Relaxed point defects in Mn3FeSi4 (R3)

Each is one defect in a periodic cell, named by the atoms that it adds and removes. Nearby atoms may have rearranged, and its site needn't be the most stable one. Unless it was free, the lattice is the bulk crystal's, which may come from another functional.

Ga in place of one Mn atom (Fe9GaMn26Si36, net moment 60.1 μB), relaxed in r2SCAN:
72
Lattice="3.2105 -5.5607 7.794 -6.421 0 7.794 -3.2105 -5.5607 -7.794" pbc="T T T"
Si -3.228 -5.574 -6.02
Fe -3.226 -5.56 -3.776
Mn -5.741 -5.959 -2.604
Mn -2.344 -3.132 -2.627
Mn -1.579 -7.503 -2.542
Si -1.588 -5.236 -1.999
Si -3.884 -7.114 -1.905
Si -4.187 -4.303 -1.84
Ga -2.182 -6.809 -0.046
Mn -4.745 -5.697 0.005
Mn -2.49 -4.19 -0.008
Si -6.989 -5.21 0.732
Si -4.836 -3.501 0.742
Si -1.017 -2.442 0.75
Si -1.594 -9.129 0.817
Si -4.223 -8.015 0.753
Si -0.506 -5.07 0.798
Fe -6.428 -7.42 1.423
Fe -0.047 -7.395 1.39
Fe -3.222 -1.868 1.435
Si -3.302 -5.481 1.843
Mn -2.336 -10.612 2.622
Mn -4.808 -9.374 2.601
Mn -2.511 -7.835 2.55
Mn -5.574 -5.028 2.614
Mn 0.899 -5.008 2.631
Mn -8.025 -3.824 2.588
Mn -1.606 -3.824 2.605
Mn -5.733 -2.27 2.59
Mn 0.677 -2.285 2.621
Si -4.824 -7.183 3.343
Si -7.429 -6.176 3.342
Si -0.995 -6.151 3.329
Si -0.622 -8.902 3.352
Si -3.831 -3.347 3.363
Si -1.641 -1.64 3.357
Fe -3.205 -5.562 4.062
Si -3.212 -9.248 4.359
Si -6.42 -3.676 4.37
Si -0.008 -3.716 4.394
Mn -5.517 -8.759 5.173
Mn -1.599 -7.516 5.182
Mn -5.726 -5.969 5.185
Mn 0.699 -5.986 5.216
Mn -2.341 -3.208 5.197
Mn -4.799 -1.956 5.202
Si -3.806 -7.052 5.943
Si -7.022 -1.499 5.942
Si -4.835 -10.895 5.95
Si -1.595 -5.331 5.966
Si -4.213 -4.294 5.964
Si 2.224 -4.294 5.963
Fe -3.2 -9.274 6.613
Fe -6.414 -3.698 6.63
Fe 0.019 -3.684 6.648
Si -6.25 -7.463 6.938
Si -0.011 -7.451 6.98
Si -3.198 -1.857 6.965
Mn -5.713 -9.708 7.807
Mn -2.324 -6.888 7.8
Mn -4.79 -5.677 7.8
Mn 1.613 -5.7 7.786
Mn -2.509 -4.132 7.796
Mn -5.528 -1.327 7.8
Si -4.206 -8.01 8.554
Si -0.598 -5.21 8.554
Si -4.812 -3.48 8.559
Si -3.216 -5.552 9.576
Si -4.859 -7.179 11.124
Si -1.014 -6.146 11.142
Si -3.823 -3.341 11.16
Fe -3.226 -5.565 11.825

Ga in place of one Fe atom (Fe8GaMn27Si36, net moment 61 μB), relaxed in r2SCAN:
72
Lattice="3.2105 -5.5607 7.794 -6.421 0 7.794 -3.2105 -5.5607 -7.794" pbc="T T T"
Si -3.21 -5.561 -6.066
Ga -3.21 -5.561 -3.576
Mn -1.634 -7.475 -2.605
Mn -5.657 -5.969 -2.605
Mn -2.341 -3.238 -2.605
Si -3.887 -7.19 -1.698
Si -1.461 -5.332 -1.698
Si -4.283 -4.16 -1.698
Mn -2.297 -6.886 0.017
Mn -4.815 -5.689 0.017
Mn -2.519 -4.107 0.017
Si -1.611 -9.048 0.751
Si -4.187 -8.021 0.772
Si -7.03 -5.203 0.751
Si -0.591 -5.176 0.772
Si -4.853 -3.485 0.772
Si -0.99 -2.432 0.751
Fe -6.404 -7.429 1.393
Fe 0.005 -7.393 1.393
Fe -3.232 -1.861 1.393
Si -3.21 -5.561 1.766
Mn -2.281 -10.606 2.613
Mn -4.796 -9.386 2.604
Mn -2.532 -7.829 2.593
Mn -5.514 -5.015 2.593
Mn 0.895 -5.021 2.604
Mn -8.044 -3.843 2.613
Mn -1.586 -3.839 2.593
Mn -5.731 -2.275 2.604
Mn 0.694 -2.233 2.613
Si -0.587 -8.79 3.273
Si -4.823 -7.191 3.335
Si -7.319 -6.218 3.273
Si -0.992 -6.143 3.335
Si -3.816 -3.349 3.335
Si -1.726 -1.674 3.273
Fe -3.21 -5.561 4.017
Si -3.194 -9.273 4.374
Si -6.434 -3.719 4.374
Si -0.004 -3.69 4.374
Mn -5.535 -8.731 5.173
Mn -1.598 -7.51 5.181
Mn -5.705 -5.982 5.181
Mn 0.697 -5.988 5.173
Mn -2.329 -3.19 5.181
Mn -4.794 -1.963 5.173
Si -4.812 -10.896 5.923
Si -3.813 -7.049 5.943
Si -1.62 -5.338 5.943
Si -4.198 -4.295 5.943
Si 2.21 -4.28 5.923
Si -7.03 -1.507 5.923
Fe -3.254 -9.245 6.638
Fe 0.002 -3.756 6.638
Fe -6.379 -3.681 6.638
Si -6.41 -7.429 6.941
Si 0.008 -7.398 6.941
Si -3.229 -1.855 6.941
Mn -5.716 -9.691 7.771
Mn -2.324 -6.884 7.794
Mn -4.8 -5.667 7.794
Mn 1.619 -5.665 7.771
Mn -2.508 -4.131 7.794
Mn -5.535 -1.326 7.771
Si -4.212 -8.006 8.566
Si -0.592 -5.206 8.566
Si -4.827 -3.47 8.566
Si -3.21 -5.561 9.57
Si -4.821 -7.195 11.126
Si -0.99 -6.138 11.126
Si -3.821 -3.349 11.126
Fe -3.21 -5.561 11.815

Ga in place of one Si atom (Fe9GaMn27Si35, net moment 66.1 μB), relaxed in r2SCAN:
72
Lattice="3.2105 -5.5607 7.794 -6.421 0 7.794 -3.2105 -5.5607 -7.794" pbc="T T T"
Si -3.217 -5.555 -6.003
Fe -3.177 -5.619 -3.745
Mn -1.592 -7.532 -2.599
Mn -5.719 -5.975 -2.601
Mn -2.265 -3.179 -2.552
Si -4.195 -4.287 -1.856
Si -3.809 -7.06 -1.842
Si -1.604 -5.346 -1.832
Mn -2.321 -6.885 0.012
Mn -4.8 -5.671 -0.006
Mn -2.517 -4.116 0
Si -4.215 -8.005 0.736
Si -7.012 -5.205 0.741
Si -4.835 -3.478 0.743
Si -1.613 -9.038 0.771
Si -0.604 -5.185 0.752
Si -0.995 -2.435 0.753
Fe -6.426 -7.42 1.42
Fe 0.012 -7.378 1.384
Fe -3.214 -1.855 1.43
Si -3.216 -5.536 1.765
Mn -2.351 -10.623 2.586
Mn -4.805 -9.379 2.597
Mn -2.568 -7.795 2.58
Mn -5.523 -5.03 2.592
Mn 0.886 -5.03 2.606
Mn -7.955 -3.839 2.593
Mn -1.592 -3.818 2.601
Mn -5.723 -2.274 2.598
Mn 0.695 -2.278 2.603
Ga -0.604 -8.917 3.347
Si -7.396 -6.165 3.349
Si -0.997 -6.162 3.35
Si -3.811 -3.344 3.35
Si -4.851 -7.188 3.351
Si -1.616 -1.632 3.353
Fe -3.217 -5.564 4.017
Si -3.197 -9.264 4.358
Si -6.392 -3.717 4.373
Si -0.005 -3.71 4.374
Mn -5.528 -8.741 5.196
Mn -1.613 -7.502 5.237
Mn -5.716 -5.985 5.2
Mn 0.697 -5.985 5.196
Mn -2.323 -3.175 5.201
Mn -4.798 -1.966 5.202
Si -4.831 -10.897 5.948
Si -1.619 -5.321 5.949
Si -4.202 -4.297 5.945
Si 2.218 -4.296 5.949
Si -3.82 -7.055 5.952
Si -7.008 -1.476 5.953
Fe -3.214 -9.273 6.609
Fe -6.417 -3.701 6.621
Fe 0.004 -3.709 6.621
Si -6.424 -7.415 6.954
Si 0 -7.406 6.976
Si -3.211 -1.85 6.967
Mn -5.721 -9.683 7.804
Mn -2.315 -6.876 7.794
Mn -4.807 -5.671 7.797
Mn 1.622 -5.665 7.798
Mn -2.522 -4.125 7.797
Mn -5.529 -1.317 7.807
Si -4.199 -8 8.54
Si -0.604 -5.194 8.534
Si -4.835 -3.48 8.547
Si -3.217 -5.562 9.568
Si -4.833 -7.196 11.135
Si -1.008 -6.152 11.149
Si -3.814 -3.352 11.142
Fe -3.216 -5.561 11.816

In in place of one Mn atom (Fe9InMn26Si36, net moment 59.9 μB), relaxed in r2SCAN:
72
Lattice="3.2105 -5.5607 7.794 -6.421 0 7.794 -3.2105 -5.5607 -7.794" pbc="T T T"
Si -3.222 -5.594 -6.027
Fe -3.222 -5.564 -3.791
Mn -1.563 -7.513 -2.582
Mn -5.752 -5.957 -2.592
Mn -2.353 -3.124 -2.615
Si -1.556 -5.209 -2.063
Si -3.904 -7.142 -2.008
Si -4.191 -4.31 -1.84
In -2.198 -6.839 -0.035
Mn -4.765 -5.694 0.009
Mn -2.485 -4.139 -0.013
Si -6.989 -5.216 0.735
Si -4.854 -3.491 0.735
Si -4.312 -8.053 0.787
Si -0.466 -5.009 0.806
Si -1.015 -2.417 0.753
Si -1.505 -9.191 0.899
Fe -6.455 -7.419 1.423
Fe -0.001 -7.403 1.414
Fe -3.229 -1.866 1.433
Si -3.349 -5.376 1.864
Mn -2.335 -10.621 2.64
Mn -4.814 -9.39 2.619
Mn -2.528 -7.847 2.58
Mn -5.586 -5.009 2.616
Mn 0.904 -5.016 2.639
Mn -8.028 -3.831 2.59
Mn -1.611 -3.812 2.6
Mn -5.732 -2.268 2.594
Mn 0.675 -2.293 2.62
Si -4.841 -7.181 3.33
Si -7.424 -6.182 3.323
Si -0.999 -6.151 3.321
Si -1.651 -1.639 3.349
Si -0.621 -8.902 3.37
Si -3.839 -3.332 3.374
Fe -3.21 -5.569 4.06
Si -3.219 -9.261 4.371
Si -6.416 -3.658 4.373
Si -0.016 -3.73 4.387
Mn -5.521 -8.763 5.161
Mn -1.602 -7.523 5.176
Mn -5.719 -5.965 5.175
Mn 0.697 -5.974 5.211
Mn -2.347 -3.224 5.184
Mn -4.802 -1.951 5.208
Si -4.837 -10.893 5.95
Si -3.799 -7.052 5.932
Si -7.031 -1.494 5.946
Si -1.604 -5.337 5.957
Si -4.216 -4.293 5.962
Si 2.231 -4.292 5.974
Fe -3.204 -9.269 6.62
Fe -6.406 -3.683 6.637
Fe 0.006 -3.699 6.639
Si -6.169 -7.476 6.937
Si -0.016 -7.424 6.976
Si -3.194 -1.875 6.961
Mn -5.688 -9.717 7.812
Mn -2.324 -6.883 7.795
Mn -4.773 -5.678 7.797
Mn 1.602 -5.695 7.782
Mn -2.519 -4.159 7.79
Mn -5.524 -1.327 7.792
Si -4.189 -8.011 8.565
Si -0.598 -5.202 8.565
Si -4.801 -3.481 8.556
Si -3.214 -5.563 9.583
Si -4.852 -7.182 11.134
Si -1.017 -6.148 11.148
Si -3.823 -3.351 11.149
Fe -3.226 -5.568 11.832

In in place of one Fe atom (Fe8InMn27Si36, net moment 61.1 μB), relaxed in r2SCAN:
72
Lattice="3.2105 -5.5607 7.794 -6.421 0 7.794 -3.2105 -5.5607 -7.794" pbc="T T T"
Si -3.21 -5.561 -6.164
In -3.21 -5.561 -3.599
Mn -1.604 -7.5 -2.581
Mn -5.694 -5.982 -2.581
Mn -2.334 -3.2 -2.581
Si -3.917 -7.231 -1.639
Si -1.411 -5.338 -1.639
Si -4.304 -4.113 -1.639
Mn -2.285 -6.885 0.03
Mn -4.82 -5.7 0.03
Mn -2.526 -4.097 0.03
Si -1.591 -9.045 0.746
Si -7.038 -5.221 0.746
Si -1.003 -2.416 0.746
Si -4.173 -8.033 0.786
Si -0.588 -5.158 0.786
Si -4.87 -3.491 0.786
Fe -6.39 -7.45 1.394
Fe 0.015 -7.37 1.394
Fe -3.257 -1.862 1.394
Si -3.21 -5.561 1.772
Mn -2.294 -10.603 2.587
Mn -4.789 -9.394 2.604
Mn -2.526 -7.832 2.587
Mn -5.52 -5.018 2.587
Mn 0.899 -5.011 2.604
Mn -8.035 -3.833 2.587
Mn -1.586 -3.832 2.587
Mn -5.741 -2.277 2.604
Mn 0.698 -2.246 2.587
Si -0.559 -8.673 3.281
Si -4.793 -7.195 3.337
Si -7.231 -6.301 3.281
Si -1.004 -6.114 3.337
Si -3.835 -3.373 3.337
Si -1.841 -1.709 3.281
Fe -3.21 -5.561 4.023
Si -3.184 -9.273 4.372
Si -6.438 -3.727 4.372
Si -0.009 -3.682 4.372
Mn -5.531 -8.729 5.166
Mn -1.601 -7.497 5.183
Mn -5.692 -5.986 5.183
Mn 0.694 -5.987 5.166
Mn -2.338 -3.199 5.183
Mn -4.794 -1.967 5.166
Si -4.826 -10.9 5.92
Si -3.81 -7.049 5.945
Si -1.621 -5.336 5.945
Si -4.2 -4.297 5.945
Si 2.221 -4.29 5.92
Si -7.027 -1.492 5.92
Fe -3.272 -9.246 6.636
Fe 0.012 -3.771 6.636
Fe -6.372 -3.665 6.636
Si -6.391 -7.433 6.948
Si 0.001 -7.379 6.948
Si -3.242 -1.87 6.948
Mn -5.7 -9.683 7.75
Mn 1.604 -5.656 7.75
Mn -5.535 -1.344 7.75
Mn -2.325 -6.883 7.79
Mn -4.798 -5.667 7.79
Mn -2.508 -4.133 7.79
Si -4.212 -7.997 8.552
Si -0.6 -5.21 8.552
Si -4.819 -3.476 8.552
Si -3.21 -5.561 9.566
Si -4.808 -7.178 11.12
Si -1.011 -6.135 11.12
Si -3.812 -3.369 11.12
Fe -3.21 -5.561 11.814

In in place of one Si atom (Fe9InMn27Si35, net moment 66 μB), relaxed in r2SCAN:
72
Lattice="3.2105 -5.5607 7.794 -6.421 0 7.794 -3.2105 -5.5607 -7.794" pbc="T T T"
Si -3.203 -5.596 -5.999
Fe -3.143 -5.696 -3.72
Mn -1.596 -7.538 -2.602
Mn -5.712 -5.964 -2.605
Mn -2.2 -3.177 -2.481
Si -3.813 -7.072 -1.832
Si -1.587 -5.357 -1.812
Si -4.178 -4.284 -1.824
Mn -2.327 -6.874 0.019
Mn -4.799 -5.676 -0.007
Mn -2.517 -4.103 0.005
Si -1.641 -9.026 0.743
Si -4.232 -8.009 0.712
Si -7.004 -5.215 0.724
Si -4.837 -3.478 0.737
Si -0.609 -5.166 0.754
Si -0.993 -2.428 0.752
Fe 0.026 -7.343 1.342
Fe -6.43 -7.429 1.419
Fe -3.215 -1.855 1.441
Si -3.222 -5.505 1.761
Mn -2.387 -10.659 2.564
Mn -4.815 -9.379 2.584
Mn -2.639 -7.754 2.55
Mn -5.518 -5.034 2.584
Mn 0.881 -5.035 2.61
Mn -7.863 -3.854 2.576
Mn -1.597 -3.809 2.601
Mn -5.712 -2.273 2.589
Mn 0.696 -2.292 2.602
In -0.589 -8.921 3.345
Si -7.379 -6.183 3.347
Si -4.88 -7.193 3.358
Si -1.026 -6.133 3.352
Si -3.811 -3.342 3.354
Si -1.615 -1.638 3.358
Fe -3.233 -5.565 4.02
Si -3.227 -9.26 4.347
Si -6.353 -3.72 4.378
Si -0.012 -3.712 4.372
Mn -5.538 -8.747 5.197
Mn -5.712 -5.986 5.202
Mn 0.691 -5.993 5.19
Mn -2.329 -3.175 5.202
Mn -4.79 -1.964 5.205
Mn -1.64 -7.473 5.277
Si -4.202 -4.298 5.946
Si 2.214 -4.3 5.947
Si -4.831 -10.897 5.952
Si -3.837 -7.062 5.96
Si -1.626 -5.307 5.955
Si -6.992 -1.453 5.961
Fe -3.214 -9.278 6.599
Fe -6.408 -3.694 6.625
Fe 0.002 -3.712 6.614
Si -6.43 -7.412 6.937
Si 0 -7.393 6.989
Si -3.211 -1.849 6.966
Mn -5.727 -9.679 7.812
Mn -2.313 -6.872 7.789
Mn -4.815 -5.673 7.799
Mn 1.627 -5.659 7.799
Mn -2.536 -4.127 7.797
Mn -5.522 -1.321 7.807
Si -4.191 -8 8.529
Si -0.612 -5.193 8.516
Si -4.837 -3.483 8.549
Si -3.219 -5.565 9.566
Si -4.789 -7.192 11.13
Si -3.818 -3.359 11.143
Si -1.023 -6.154 11.156
Fe -3.214 -5.555 11.819

Pb in place of one Mn atom (Fe9Mn26PbSi36, net moment 59 μB), relaxed in r2SCAN:
72
Lattice="3.2105 -5.5607 7.794 -6.421 0 7.794 -3.2105 -5.5607 -7.794" pbc="T T T"
Si -3.219 -5.618 -6.03
Fe -3.225 -5.578 -3.794
Mn -1.559 -7.524 -2.59
Mn -5.765 -5.956 -2.588
Mn -2.363 -3.114 -2.606
Si -1.526 -5.178 -2.152
Si -3.928 -7.164 -2.073
Si -4.205 -4.31 -1.849
Pb -2.169 -6.832 -0.047
Mn -4.762 -5.694 0.012
Mn -2.49 -4.12 -0.027
Si -6.985 -5.218 0.733
Si -4.876 -3.488 0.729
Si -4.349 -8.063 0.797
Si -0.431 -4.931 0.825
Si -1.024 -2.392 0.753
Si -1.435 -9.242 0.954
Fe -6.465 -7.415 1.421
Fe 0.013 -7.399 1.438
Fe -3.244 -1.872 1.434
Si -3.384 -5.314 1.884
Mn -4.814 -9.393 2.621
Mn -2.529 -7.85 2.582
Mn -5.6 -4.998 2.62
Mn 0.913 -5.027 2.648
Mn -8.038 -3.841 2.599
Mn -1.622 -3.808 2.591
Mn -5.733 -2.266 2.597
Mn 0.666 -2.308 2.613
Mn -2.335 -10.629 2.651
Si -4.849 -7.18 3.323
Si -7.423 -6.201 3.306
Si -1.004 -6.142 3.332
Si -1.667 -1.646 3.341
Si -0.628 -8.907 3.396
Si -3.85 -3.323 3.385
Fe -3.217 -5.575 4.064
Si -3.223 -9.262 4.372
Si -0.028 -3.744 4.375
Si -6.404 -3.637 4.379
Mn -5.523 -8.767 5.147
Mn -1.605 -7.525 5.178
Mn -5.723 -5.967 5.176
Mn 0.694 -5.963 5.21
Mn -2.353 -3.239 5.176
Mn -4.806 -1.943 5.215
Si -3.792 -7.045 5.921
Si -4.84 -10.888 5.952
Si -1.61 -5.34 5.953
Si -4.221 -4.293 5.965
Si 2.245 -4.304 5.984
Si -7.042 -1.495 5.954
Fe -3.21 -9.264 6.622
Fe -0.001 -3.705 6.623
Fe -6.408 -3.68 6.652
Si -6.08 -7.503 6.944
Si -0.019 -7.399 6.975
Si -3.188 -1.886 6.957
Mn -5.671 -9.722 7.822
Mn -2.324 -6.881 7.793
Mn -4.773 -5.681 7.799
Mn 1.589 -5.693 7.782
Mn -2.516 -4.173 7.787
Mn -5.521 -1.33 7.786
Si -4.179 -8.015 8.582
Si -0.594 -5.2 8.568
Si -4.777 -3.481 8.552
Si -3.212 -5.569 9.586
Si -4.846 -7.187 11.147
Si -3.823 -3.359 11.142
Si -1.022 -6.146 11.151
Fe -3.226 -5.572 11.837

Pb in place of one Fe atom (Fe8Mn27PbSi36, net moment 60.4 μB), relaxed in r2SCAN:
72
Lattice="3.2105 -5.5607 7.794 -6.421 0 7.794 -3.2105 -5.5607 -7.794" pbc="T T T"
Si -3.21 -5.561 -6.19
Pb -3.21 -5.561 -3.557
Mn -1.599 -7.517 -2.576
Mn -5.71 -5.979 -2.576
Mn -2.322 -3.187 -2.576
Si -3.969 -7.285 -1.578
Si -1.338 -5.356 -1.578
Si -4.324 -4.042 -1.578
Mn -2.279 -6.887 0.023
Mn -4.825 -5.704 0.023
Mn -2.527 -4.091 0.023
Si -1.579 -9.043 0.745
Si -7.042 -5.233 0.745
Si -1.011 -2.407 0.745
Si -4.161 -8.039 0.804
Si -0.589 -5.145 0.804
Si -4.881 -3.498 0.804
Fe -6.38 -7.465 1.391
Fe 0.023 -7.353 1.391
Fe -3.275 -1.864 1.391
Si -3.21 -5.561 1.764
Mn -2.299 -10.607 2.585
Mn -4.789 -9.397 2.601
Mn -2.522 -7.828 2.581
Mn -5.518 -5.024 2.581
Mn 0.901 -5.01 2.601
Mn -8.036 -3.828 2.585
Mn -1.591 -3.831 2.581
Mn -5.744 -2.275 2.601
Mn 0.703 -2.248 2.585
Si -0.546 -8.605 3.274
Si -4.774 -7.2 3.334
Si -7.179 -6.346 3.274
Si -1.009 -6.096 3.334
Si -3.848 -3.387 3.334
Si -1.907 -1.731 3.274
Fe -3.21 -5.561 4.017
Si -3.188 -9.259 4.368
Si -6.425 -3.731 4.368
Si -0.019 -3.692 4.368
Mn -5.531 -8.731 5.157
Mn -1.599 -7.491 5.175
Mn -5.688 -5.991 5.175
Mn 0.695 -5.985 5.157
Mn -2.344 -3.2 5.175
Mn -4.796 -1.966 5.157
Si -4.838 -10.904 5.92
Si -3.809 -7.05 5.937
Si -1.621 -5.335 5.937
Si -4.201 -4.297 5.937
Si 2.231 -4.299 5.92
Si -7.024 -1.479 5.92
Fe -3.292 -9.247 6.635
Fe 0.023 -3.788 6.635
Fe -6.362 -3.647 6.635
Si -6.378 -7.447 6.947
Si 0.006 -7.361 6.947
Si -3.26 -1.875 6.947
Mn -5.692 -9.681 7.748
Mn 1.599 -5.65 7.748
Mn -5.538 -1.351 7.748
Mn -2.326 -6.885 7.782
Mn -4.8 -5.665 7.782
Mn -2.506 -4.132 7.782
Si -4.212 -7.992 8.55
Si -0.604 -5.212 8.55
Si -4.816 -3.478 8.55
Si -3.21 -5.561 9.56
Si -4.792 -7.169 11.111
Si -1.027 -6.126 11.111
Si -3.813 -3.387 11.111
Fe -3.21 -5.561 11.815

Pb in place of one Si atom (Fe9Mn27PbSi35, net moment 65.2 μB), relaxed in r2SCAN:
72
Lattice="3.2105 -5.5607 7.794 -6.421 0 7.794 -3.2105 -5.5607 -7.794" pbc="T T T"
Si -3.184 -5.647 -6.019
Fe -3.142 -5.714 -3.724
Mn -1.598 -7.535 -2.603
Mn -5.712 -5.961 -2.601
Mn -2.201 -3.177 -2.461
Si -3.817 -7.073 -1.827
Si -1.584 -5.357 -1.807
Si -4.176 -4.299 -1.771
Mn -2.33 -6.865 0.021
Mn -4.802 -5.686 0.007
Mn -2.513 -4.102 0.014
Si -1.668 -9.021 0.687
Si -4.235 -8.01 0.708
Si -7.006 -5.218 0.722
Si -4.836 -3.48 0.74
Si -0.988 -2.428 0.749
Si -0.607 -5.159 0.755
Fe 0.03 -7.337 1.334
Fe -6.431 -7.431 1.422
Fe -3.213 -1.857 1.444
Si -3.223 -5.502 1.769
Mn -2.64 -7.757 2.549
Mn -2.389 -10.663 2.558
Mn -4.817 -9.379 2.574
Mn -5.52 -5.033 2.587
Mn 0.879 -5.038 2.611
Mn -7.844 -3.843 2.573
Mn -1.603 -3.798 2.597
Mn -5.701 -2.271 2.584
Mn 0.7 -2.304 2.6
Pb -0.579 -8.926 3.347
Si -7.377 -6.186 3.344
Si -4.884 -7.196 3.358
Si -1.05 -6.079 3.36
Si -3.812 -3.344 3.355
Si -1.616 -1.639 3.361
Fe -3.244 -5.564 4.027
Si -3.281 -9.268 4.356
Si -6.348 -3.714 4.381
Si -0.015 -3.707 4.365
Mn -5.552 -8.747 5.2
Mn -5.714 -5.983 5.201
Mn 0.687 -5.992 5.187
Mn -2.33 -3.174 5.2
Mn -4.785 -1.96 5.203
Mn -1.641 -7.473 5.279
Si 2.209 -4.304 5.942
Si -4.831 -10.895 5.955
Si -3.844 -7.065 5.961
Si -1.633 -5.308 5.958
Si -4.203 -4.296 5.95
Si -6.99 -1.449 5.958
Fe -3.211 -9.278 6.602
Fe -6.406 -3.692 6.626
Fe -0.007 -3.713 6.603
Si -6.428 -7.409 6.933
Si 0.001 -7.388 6.994
Si -3.207 -1.852 6.968
Mn -5.732 -9.682 7.812
Mn -2.314 -6.873 7.788
Mn -4.813 -5.676 7.798
Mn 1.631 -5.659 7.798
Mn -2.536 -4.13 7.795
Mn -5.513 -1.334 7.792
Si -4.187 -8.002 8.524
Si -0.614 -5.197 8.51
Si -4.833 -3.488 8.55
Si -3.217 -5.565 9.565
Si -4.735 -7.167 11.137
Si -3.817 -3.358 11.142
Si -1.019 -6.155 11.156
Fe -3.2 -5.544 11.822

Zr in place of one Mn atom (Fe9Mn26Si36Zr, net moment 60.5 μB), relaxed in r2SCAN:
72
Lattice="3.2105 -5.5607 7.794 -6.421 0 7.794 -3.2105 -5.5607 -7.794" pbc="T T T"
Si -3.229 -5.575 -6.044
Fe -3.228 -5.557 -3.824
Mn -1.578 -7.468 -2.562
Mn -5.748 -5.968 -2.591
Mn -2.342 -3.099 -2.636
Si -3.888 -7.145 -1.968
Si -1.608 -5.191 -2.039
Si -4.151 -4.324 -1.839
Zr -2.182 -6.825 -0.032
Mn -4.815 -5.695 -0.017
Mn -2.475 -4.161 -0.002
Si -4.822 -3.495 0.744
Si -1.025 -2.425 0.742
Si -4.268 -8.046 0.779
Si -7.009 -5.222 0.754
Si -0.462 -4.996 0.825
Si -1.575 -9.171 0.877
Fe -6.446 -7.424 1.425
Fe 0.01 -7.413 1.389
Fe -3.224 -1.866 1.439
Si -3.348 -5.428 1.849
Mn -2.328 -10.619 2.634
Mn -4.827 -9.394 2.626
Mn -2.545 -7.827 2.625
Mn -5.583 -5.014 2.614
Mn -8.024 -3.83 2.596
Mn -1.599 -3.8 2.623
Mn -5.727 -2.269 2.594
Mn 0.668 -2.278 2.594
Mn 0.915 -4.996 2.659
Si -0.614 -8.894 3.342
Si -4.839 -7.177 3.332
Si -7.426 -6.181 3.334
Si -1.003 -6.149 3.293
Si -3.834 -3.344 3.364
Si -1.645 -1.634 3.359
Fe -3.209 -5.562 4.066
Si -3.205 -9.278 4.373
Si -6.418 -3.662 4.371
Si 0.011 -3.688 4.407
Mn -5.486 -8.781 5.144
Mn -1.586 -7.533 5.178
Mn -5.727 -5.967 5.179
Mn 0.695 -5.965 5.21
Mn -2.342 -3.213 5.185
Mn -4.804 -1.962 5.197
Si -4.834 -10.905 5.948
Si -3.797 -7.061 5.928
Si -7.022 -1.477 5.932
Si -1.618 -5.346 5.957
Si -4.214 -4.295 5.967
Si 2.214 -4.224 5.984
Fe -3.187 -9.283 6.625
Fe -6.408 -3.67 6.626
Fe -0.005 -3.75 6.66
Si -6.197 -7.525 6.909
Si -0.012 -7.447 6.979
Si -3.213 -1.879 6.961
Mn -5.684 -9.727 7.802
Mn -2.33 -6.891 7.798
Mn -4.781 -5.693 7.799
Mn 1.603 -5.706 7.775
Mn -2.522 -4.158 7.801
Mn -5.535 -1.335 7.79
Si -4.185 -8.022 8.559
Si -0.605 -5.221 8.571
Si -4.801 -3.485 8.553
Si -3.218 -5.567 9.584
Si -4.845 -7.173 11.123
Si -1.01 -6.151 11.151
Si -3.836 -3.321 11.176
Fe -3.22 -5.551 11.831

Zr in place of one Fe atom (Fe8Mn27Si36Zr, net moment 60.8 μB), relaxed in r2SCAN:
72
Lattice="3.2105 -5.5607 7.794 -6.421 0 7.794 -3.2105 -5.5607 -7.794" pbc="T T T"
Si -3.21 -5.561 -6.11
Zr -3.21 -5.561 -3.553
Mn -1.604 -7.472 -2.582
Mn -5.669 -5.996 -2.582
Mn -2.358 -3.214 -2.582
Si -3.924 -7.292 -1.677
Si -1.355 -5.314 -1.677
Si -4.353 -4.077 -1.677
Mn -2.28 -6.884 0.005
Mn -4.821 -5.705 0.005
Mn -2.53 -4.094 0.005
Si -1.596 -9.042 0.747
Si -7.033 -5.218 0.747
Si -1.003 -2.422 0.747
Si -4.173 -8.034 0.781
Si -0.587 -5.158 0.781
Si -4.871 -3.49 0.781
Fe -6.395 -7.445 1.39
Fe 0.014 -7.376 1.39
Fe -3.25 -1.86 1.39
Si -3.21 -5.561 1.76
Mn -2.306 -10.574 2.575
Mn -4.787 -9.398 2.616
Mn -2.534 -7.822 2.584
Mn -5.507 -5.016 2.584
Mn 0.901 -5.007 2.616
Mn -8.004 -3.837 2.575
Mn -1.591 -3.844 2.584
Mn -5.745 -2.277 2.616
Mn 0.679 -2.271 2.575
Si -0.57 -8.724 3.277
Si -4.809 -7.195 3.331
Si -7.27 -6.266 3.277
Si -0.996 -6.128 3.331
Si -3.826 -3.359 3.331
Si -1.791 -1.693 3.277
Fe -3.21 -5.561 4.012
Si -3.147 -9.288 4.386
Si -6.47 -3.752 4.386
Si -0.014 -3.642 4.386
Mn -5.512 -8.735 5.171
Mn -1.606 -7.461 5.187
Mn -5.658 -6 5.187
Mn 0.69 -5.966 5.171
Mn -2.367 -3.221 5.187
Mn -4.809 -1.98 5.171
Si -4.808 -10.908 5.915
Si -3.801 -7.056 5.946
Si -1.62 -5.325 5.946
Si -4.21 -4.301 5.946
Si 2.219 -4.27 5.915
Si -7.043 -1.504 5.915
Fe -3.295 -9.239 6.656
Fe 0.018 -3.795 6.656
Fe -6.354 -3.648 6.656
Si -6.393 -7.437 6.939
Si 0.006 -7.379 6.939
Si -3.244 -1.866 6.939
Mn -5.707 -9.689 7.752
Mn -2.321 -6.882 7.797
Mn -4.8 -5.671 7.797
Mn 1.613 -5.659 7.752
Mn -2.511 -4.13 7.797
Mn -5.537 -1.334 7.752
Si -4.213 -7.995 8.551
Si -0.601 -5.212 8.551
Si -4.817 -3.476 8.551
Si -3.21 -5.561 9.574
Si -4.824 -7.193 11.141
Si -0.99 -6.142 11.141
Si -3.817 -3.347 11.141
Fe -3.21 -5.561 11.816
